Relaxed structures: Fm-3m ThO2(110) on Fm-3m SrF2(110)

1 cell of ThO2(110) on 1 of SrF2(110), with [1-10] along [1-10]; the film is strained by +3.3% and +3.3% in the plane and −3.1% along its normal. The learned potential PET-MAD placed the film on the substrate, for up to three pairs of terminations. DFT then relaxed up to 6 Å on each side of the interface, with the rest of the substrate held and the rest of the film rigid, and the same atoms of each slab alone.

The interface (18 F, 20 O, 9 Sr and 10 Th atoms), relaxed in r2SCAN+rVV10:
57
Lattice="4.0827 0 0 0 5.7739 0 0 0 50.4" pbc="T T F"
F 2.042 4.419 7.447
F 2.042 1.354 7.455
Sr 0 0 7.583
Sr 2.04 2.887 9.407
F 0.001 1.447 9.494
F 0.001 4.326 9.493
Sr 4.082 0 11.531
F 2.042 1.446 11.497
F 2.042 4.326 11.495
F 0 1.444 13.552
Sr 2.041 2.887 13.552
F 0 4.33 13.552
Sr 0 0 15.594
F 2.041 1.444 15.594
F 2.041 4.33 15.594
F 0 1.444 17.635
Sr 2.041 2.887 17.635
F 0 4.33 17.635
Sr 0 0 19.682
F 2.041 1.441 19.672
F 2.041 4.333 19.672
F 0 1.447 21.719
Sr 2.041 2.887 21.693
F 0 4.329 21.719
Sr 0 0.001 23.814
F 2.041 1.486 23.772
F 2.041 4.288 23.772
O 4.081 1.513 25.822
O 4.081 4.268 25.822
Th 2.045 2.889 25.87
Th 0 0.002 27.659
O 2.041 1.441 27.703
O 2.041 4.335 27.702
O 4.082 1.461 29.628
Th 2.041 2.891 29.647
O 4.082 4.323 29.626
Th 4.082 0.005 31.549
O 2.039 4.353 31.548
O 2.042 1.431 31.552
O 4.081 1.466 33.462
Th 2.041 2.892 33.463
O 0.001 4.318 33.466
Th 4.082 0.005 35.378
O 2.042 1.431 35.381
O 2.039 4.353 35.377
O 4.081 1.466 37.291
Th 2.041 2.892 37.292
O 0.001 4.318 37.295
Th 0.003 0.004 39.16
O 2.041 1.426 39.193
O 2.041 4.352 39.191
O 4.082 1.437 41.12
O 0.002 4.336 41.12
Th 2.042 2.888 41.273
Th 0.009 5.772 42.845
O 2.043 1.323 42.956
O 2.044 4.444 42.959

The strained slab of Fm-3m ThO2(110) alone (20 O and 10 Th atoms), relaxed in r2SCAN+rVV10:
30
Lattice="4.0827 0 0 0 5.7739 0 0 0 30.24" pbc="T T F"
O 4.078 1.565 6.564
O 4.078 4.215 6.564
Th 2.042 2.89 6.667
Th 4.08 0.003 8.292
O 2.038 1.452 8.402
O 2.038 4.329 8.401
O 4.08 1.462 10.329
O 4.079 4.32 10.327
Th 2.038 2.892 10.371
Th 4.079 0.006 12.248
O 2.037 4.354 12.247
O 2.039 1.432 12.251
O 4.078 1.467 14.161
Th 2.038 2.893 14.162
O 4.081 4.319 14.165
Th 4.079 0.006 16.076
O 2.039 1.432 16.079
O 2.037 4.354 16.075
O 4.078 1.467 17.99
Th 2.038 2.893 17.991
O 4.081 4.319 17.994
Th 0 0.005 19.858
O 2.039 1.426 19.891
O 2.039 4.353 19.889
O 4.08 1.438 21.818
O 4.082 4.337 21.819
Th 2.04 2.888 21.972
Th 0.007 5.773 23.543
O 2.041 1.324 23.655
O 2.041 4.445 23.658
